Relaxed crystal structures

AlSbO3S (Cmcm), relaxed in r2SCAN+rVV10:
{"group": "Cmcm", "cell": {"a": 3.852, "b": 25.541, "c": 3.795}, "sites": [["Al", "4c", 0, 0.2493, 0.25], ["Sb", "4c", 0, 0.6452, 0.25], ["O", "4c", 0, 0.1772, 0.25], ["O", "4c", 0, 0.3219, 0.25], ["O", "4c", 0, 0.7449, 0.25], ["S", "4c", 0, 0.4803, 0.25]]}

AlSbO3S (R-3), relaxed in r2SCAN+rVV10:
{"group": "R-3", "cell": {"a": 4.847, "c": 31.788}, "sites": [["Al", "6c", 0, 0, 0.3333], ["Sb", "6c", 0, 0, 0.0624], ["S", "6c", 0, 0, 0.1313], ["O", "18f", 0.3521, 0, 0.0326]]}

AlSbO3S (P-1), relaxed in r2SCAN+rVV10:
{"group": "P-1", "cell": {"a": 4.856, "b": 8.472, "c": 28.276, "alpha": 88.58, "beta": 90.04, "gamma": 89.98}, "sites": [["Al", "2i", 0, 0.3335, 0.0001], ["Al", "2i", 0.5, 0.8335, 0.0001], ["Sb", "2i", -0.0008, -0.0059, 0.0708], ["Sb", "2i", 0.4992, 0.4941, 0.0708], ["O", "2i", 0.3526, -0.0029, 0.0367], ["O", "2i", 0.8236, 0.1732, 0.0367], ["O", "2i", 0.8242, 0.8206, 0.0367], ["O", "2i", 0.8526, 0.4971, 0.0367], ["O", "2i", 0.3237, 0.6732, 0.0367], ["O", "2i", 0.3241, 0.3206, 0.0367], ["Al", "2i", -0.0022, 0.6458, 0.2392], ["Al", "2i", -0.0023, -0.0211, 0.2389], ["Al", "2i", 0.4973, 0.1458, 0.2392], ["Al", "2i", 0.4973, 0.4788, 0.2394], ["Sb", "2i", -0.0053, 0.3058, 0.3101], ["Sb", "2i", 0.4987, 0.8071, 0.3098], ["Sb", "2i", -0.0021, 0.3185, 0.1685], ["Sb", "2i", 0.4988, 0.8178, 0.1683], ["O", "2i", 0.3495, 0.3091, 0.2761], ["O", "2i", 0.8212, 0.4858, 0.276], ["O", "2i", 0.821, 0.1324, 0.2757], ["O", "2i", 0.8511, 0.8095, 0.2756], ["O", "2i", 0.3216, -0.0147, 0.2757], ["O", "2i", 0.3217, 0.6333, 0.2761], ["O", "2i", 0.6447, 0.3154, 0.2027], ["O", "2i", 0.1735, 0.4916, 0.2027], ["O", "2i", 0.1739, 0.1393, 0.2024], ["O", "2i", 0.1452, 0.815, 0.2024], ["O", "2i", 0.6734, -0.0083, 0.2023], ["O", "2i", 0.6738, 0.6389, 0.2026], ["S", "2i", 0.3732, 0.3725, 0.4659], ["S", "2i", 0.3873, 0.5309, 0.4093], ["S", "2i", 0.1232, 0.706, 0.4293], ["S", "2i", 0.3947, 0.8798, 0.4506], ["S", "2i", 0.2998, 0.0631, 0.4047], ["S", "2i", 0.0792, 0.2134, 0.4468]]}

AlSbO3S (P21/c), relaxed in r2SCAN+rVV10:
{"group": "P2_1/a", "cell": {"a": 4.921, "b": 8.474, "c": 7.505, "beta": 91.64}, "sites": [["Al", "4e", -0.0075, 0.3337, 0.012], ["Sb", "4e", 0.0111, -0.0032, 0.2663], ["O", "4e", 0.3562, -0.0091, 0.1375], ["O", "4e", 0.8204, 0.1754, 0.1553], ["O", "4e", 0.8444, 0.8274, 0.1156], ["S", "4e", 0.2559, 0.1292, 0.511]]}

AlSbO3 (P4/nmm), relaxed in r2SCAN+rVV10:
{"group": "P4/nmm", "origin": 2, "cell": {"a": 3.855, "c": 8.079}, "sites": [["Al", "2a", 0.75, 0.25, 0], ["Sb", "2c", 0.25, 0.25, 0.3277], ["O", "2c", 0.25, 0.25, 0.0177], ["O", "4f", 0.75, 0.25, 0.2275]]}

AlSbO3S (C2), relaxed in r2SCAN+rVV10:
{"group": "C2", "cell": {"a": 9.728, "b": 16.85, "c": 10.392, "beta": 89.95}, "sites": [["Al", "2a", 0, 0.1667, 0], ["Al", "2a", 0, 0.3333, 0], ["Al", "2a", 0, 0.6666, 0], ["Al", "2a", 0, 0.8334, 0], ["Al", "4c", 0.25, 0.4166, 0.0007], ["Al", "4c", 0.2501, 0.0833, 0.0006], ["Sb", "4c", -0.0001, 0.0004, 0.192], ["Sb", "4c", 0.4994, -0.0002, 0.1934], ["Sb", "4c", 0.2502, 0.2502, 0.1939], ["Sb", "4c", 0.7497, 0.2499, 0.1924], ["O", "4c", 0.1771, -0.0002, 0.0992], ["O", "4c", 0.9111, 0.0886, 0.0987], ["O", "4c", 0.9116, 0.9115, 0.0999], ["O", "4c", 0.6757, 0.0001, 0.1007], ["O", "4c", 0.412, 0.0881, 0.1004], ["O", "4c", 0.4117, 0.9118, 0.0999], ["O", "4c", 0.4265, 0.2499, 0.1005], ["O", "4c", 0.1615, 0.3381, 0.1006], ["O", "4c", 0.1618, 0.162, 0.1014], ["O", "4c", 0.9261, 0.25, 0.0997], ["O", "4c", 0.6621, 0.338, 0.0995], ["O", "4c", 0.6618, 0.1618, 0.0993], ["S", "4c", 0.0937, 0.1315, 0.5464], ["S", "4c", 0.2301, 0.0562, 0.4551], ["S", "4c", 0.23, 0.9466, 0.545], ["S", "4c", 0.0939, 0.8712, 0.4536]]}

AlSbO3S (P-1), relaxed in r2SCAN+rVV10:
{"group": "P-1", "cell": {"a": 4.859, "b": 8.461, "c": 28.622, "alpha": 90.83, "beta": 90.12, "gamma": 89.98}, "sites": [["Al", "2i", 0.0006, 0.3335, 0.0007], ["Al", "2i", 0.4995, 0.8334, -0.0007], ["Sb", "2i", -0.0018, 0.0004, 0.0699], ["Sb", "2i", 0.5021, 0.5065, 0.0699], ["O", "2i", 0.3526, 0.0009, 0.0364], ["O", "2i", 0.8245, 0.1778, 0.0369], ["O", "2i", 0.823, 0.8244, 0.0353], ["O", "2i", 0.8537, 0.5026, 0.0361], ["O", "2i", 0.3239, 0.6786, 0.0356], ["O", "2i", 0.3252, 0.3266, 0.0371], ["Al", "2i", 0.0005, 0.6614, 0.3819], ["Al", "2i", 0, -0.0053, 0.3814], ["Al", "2i", 0.4991, 0.1614, 0.3817], ["Al", "2i", 0.4995, 0.4943, 0.3821], ["Sb", "2i", -0.0011, 0.3308, 0.4519], ["Sb", "2i", 0.5008, 0.8321, 0.4517], ["Sb", "2i", -0.0026, 0.3258, 0.3119], ["Sb", "2i", 0.502, 0.8234, 0.3119], ["O", "2i", 0.3524, 0.3296, 0.4183], ["O", "2i", 0.8239, 0.5061, 0.4183], ["O", "2i", 0.8238, 0.153, 0.4179], ["O", "2i", 0.853, 0.8301, 0.4177], ["O", "2i", 0.3237, 0.0059, 0.4178], ["O", "2i", 0.3245, 0.6538, 0.4182], ["O", "2i", 0.6455, 0.3263, 0.3459], ["O", "2i", 0.1758, 0.5024, 0.3459], ["O", "2i", 0.1749, 0.1505, 0.3454], ["O", "2i", 0.1478, 0.8259, 0.3453], ["O", "2i", 0.6756, 0.0027, 0.3453], ["O", "2i", 0.6763, 0.6491, 0.3457], ["S", "2i", 0.3754, 0.0923, 0.2188], ["S", "2i", 0.3712, 0.2376, 0.1615], ["S", "2i", 0.066, 0.3978, 0.1766], ["S", "2i", 0.2728, 0.5715, 0.2138], ["S", "2i", 0.2705, 0.7582, 0.1672], ["S", "2i", 0.068, 0.9323, 0.2048]]}

AlSbO3S (P-1), relaxed in r2SCAN+rVV10:
{"group": "P-1", "cell": {"a": 4.862, "b": 8.447, "c": 29.476, "alpha": 88.02, "beta": 90.04, "gamma": 90}, "sites": [["Al", "2i", 0, 0.3334, 0.0001], ["Al", "2i", 0.5, 0.8334, 0.0001], ["Sb", "2i", -0.0002, -0.0082, 0.068], ["Sb", "2i", 0.4999, 0.4918, 0.068], ["O", "2i", 0.3527, -0.0041, 0.0352], ["O", "2i", 0.8236, 0.172, 0.0352], ["O", "2i", 0.8241, 0.8194, 0.0352], ["O", "2i", 0.8527, 0.4959, 0.0352], ["O", "2i", 0.3236, 0.672, 0.0352], ["O", "2i", 0.3241, 0.3194, 0.0352], ["Al", "2i", -0.0007, 0.6387, 0.2294], ["Al", "2i", 0, -0.0283, 0.23], ["Al", "2i", 0.4998, 0.1384, 0.2301], ["Al", "2i", 0.4992, 0.4718, 0.2294], ["Sb", "2i", -0.001, 0.2987, 0.2976], ["Sb", "2i", 0.5001, 0.7951, 0.2978], ["Sb", "2i", -0.0003, 0.3122, 0.1618], ["Sb", "2i", 0.4999, 0.8144, 0.1617], ["O", "2i", 0.3522, 0.3013, 0.2649], ["O", "2i", 0.8227, 0.4778, 0.2646], ["O", "2i", 0.8241, 0.125, 0.2652], ["O", "2i", 0.8525, 0.8006, 0.2649], ["O", "2i", 0.3237, -0.0233, 0.2655], ["O", "2i", 0.3229, 0.6242, 0.2646], ["O", "2i", 0.6468, 0.3088, 0.1945], ["O", "2i", 0.1752, 0.4856, 0.1942], ["O", "2i", 0.1763, 0.1328, 0.1948], ["O", "2i", 0.1472, 0.8097, 0.1945], ["O", "2i", 0.6756, -0.0141, 0.1948], ["O", "2i", 0.6756, 0.6334, 0.1942], ["S", "2i", 0.9803, 0.3451, 0.5366], ["S", "2i", 0.2437, 0.1825, 0.5662], ["S", "2i", 1.0277, 0.0681, 0.6178], ["S", "2i", 0.7854, 0.9034, 0.5867], ["S", "2i", 0.0408, 0.7158, 0.5747], ["S", "2i", 0.2359, 0.7644, 0.5138]]}

AlSbO3 (Pcca), relaxed in r2SCAN+rVV10:
{"group": "Pcca", "cell": {"a": 5.24, "b": 4.939, "c": 9.745}, "sites": [["Sb", "4d", 0.25, 0, 0.1048], ["Al", "4e", 0.25, 0.5, 0.3561], ["O", "8f", 0.8982, 0.2318, 0.0467], ["O", "4c", 0, 0.6054, 0.25]]}

AlSbO3S (P-1), relaxed in r2SCAN+rVV10:
{"group": "P-1", "cell": {"a": 4.875, "b": 8.47, "c": 18.106, "alpha": 77.48, "beta": 90.03, "gamma": 89.97}, "sites": [["Al", "2i", 0.0013, 0.2445, 0.1908], ["Al", "2i", 0.0012, 0.9115, 0.1906], ["Al", "2i", 0.4982, 0.5888, 0.8089], ["Al", "2i", 0.4984, 0.2554, 0.8091], ["Sb", "2i", 0.0011, 0.6302, 0.0779], ["Sb", "2i", 0.0029, 0.5255, 0.304], ["Sb", "2i", 0.4999, 0.8695, 0.9223], ["Sb", "2i", 0.499, 0.9745, 0.6964], ["O", "2i", 0.1463, 0.8948, 0.8681], ["O", "2i", 0.1487, 0.0509, 0.249], ["O", "2i", 0.1748, 0.571, 0.8676], ["O", "2i", 0.1747, 0.2187, 0.8678], ["O", "2i", 0.178, 0.7275, 0.2497], ["O", "2i", 0.1785, 0.3738, 0.2499], ["O", "2i", 0.3223, 0.7733, 0.7507], ["O", "2i", 0.3226, 0.1249, 0.7509], ["O", "2i", 0.3252, 0.2818, 0.1322], ["O", "2i", 0.3247, 0.9287, 0.132], ["O", "2i", 0.3499, 0.4491, 0.7505], ["O", "2i", 0.3535, 0.6048, 0.1327], ["S", "2i", 0.0704, 0.1945, 0.5641], ["S", "2i", 0.242, 0.1361, 0.4747], ["S", "2i", 0.2583, 0.6358, 0.4757], ["S", "2i", 0.4301, 0.6938, 0.5652]]}
